Relaxed point defects in HfAl3 (Pm-3m)

Each is one defect in a periodic cell, named by the atoms that it adds and removes. Nearby atoms may have rearranged, and its site needn't be the most stable one. Unless it was free, the lattice is the bulk crystal's, which may come from another functional.

One interstitial C atom (Al48CHf16), relaxed in r2SCAN with the lattice free:
65
Lattice="-8.1093 -8.1093 0 0 -8.1093 -8.196 16.2187 -16.2186 -16.3921" pbc="T T T"
Al 10.145 -26.362 -20.518
Al 8.112 -26.374 -18.503
Al 6.066 -24.328 -18.503
Al 10.157 -24.328 -18.503
Al 8.112 -22.282 -18.503
Al 4.057 -26.349 -18.444
Al 10.133 -20.273 -18.444
Hf 8.112 -24.328 -16.548
Al 2.036 -22.294 -16.37
Al 6.078 -22.294 -16.432
Al 10.145 -22.294 -16.432
Hf 8.112 -20.297 -16.382
Al 6.078 -18.252 -16.37
Al 10.145 -18.252 -16.37
Al 14.187 -18.252 -16.432
Hf 8.112 -16.219 -16.366
Hf 12.19 -16.219 -16.382
Al 0.002 -22.284 -14.346
Al 4.072 -22.294 -14.346
Al 2.036 -20.258 -14.346
Al 6.078 -20.289 -14.346
Al 4.042 -18.252 -14.346
Al 8.112 -18.262 -14.346
Al 6.068 -16.219 -14.346
Al 10.155 -16.219 -14.346
Hf 4.057 -20.273 -12.299
Hf 0.002 -20.249 -12.31
Al -2.031 -18.252 -12.26
Al 2.036 -18.252 -12.26
Al 6.078 -18.252 -12.322
Hf 4.033 -16.219 -12.31
Hf 8.112 -16.219 -12.326
Al 2.036 -14.185 -12.26
Al 6.078 -14.185 -12.322
Al 10.145 -14.185 -12.322
Hf 0.002 -16.219 -12.144
Al -4.052 -18.24 -10.248
Al -2.043 -16.219 -10.189
Al 2.048 -16.219 -10.189
Al 0.002 -14.173 -10.189
Al 4.057 -14.197 -10.248
Al 2.024 -12.164 -10.248
Al 6.09 -12.164 -10.248
Al 8.112 -10.155 -10.189
Al -2.031 -14.185 -8.174
Hf 4.057 -12.164 -8.197
Hf 0.002 -12.14 -8.186
Al 2.036 -10.143 -8.236
Hf 4.033 -8.109 -8.186
Al -4.068 -14.185 -6.15
Al -6.073 -12.179 -6.15
Al -2.031 -12.149 -6.15
Al -4.037 -10.143 -6.15
Al 0.002 -10.13 -6.15
Al -2.019 -8.109 -6.15
C 0.002 -8.109 -6.15
Al 2.023 -8.109 -6.15
Al 0.002 -6.088 -6.15
Hf -4.052 -12.164 -4.103
Hf -4.028 -8.109 -4.114
Al -2.031 -6.076 -4.064
Hf 0.002 -4.079 -4.114
Al -4.052 -6.088 -2.052
Al -2.019 -4.055 -2.052
Hf -4.052 -4.055 -0.001
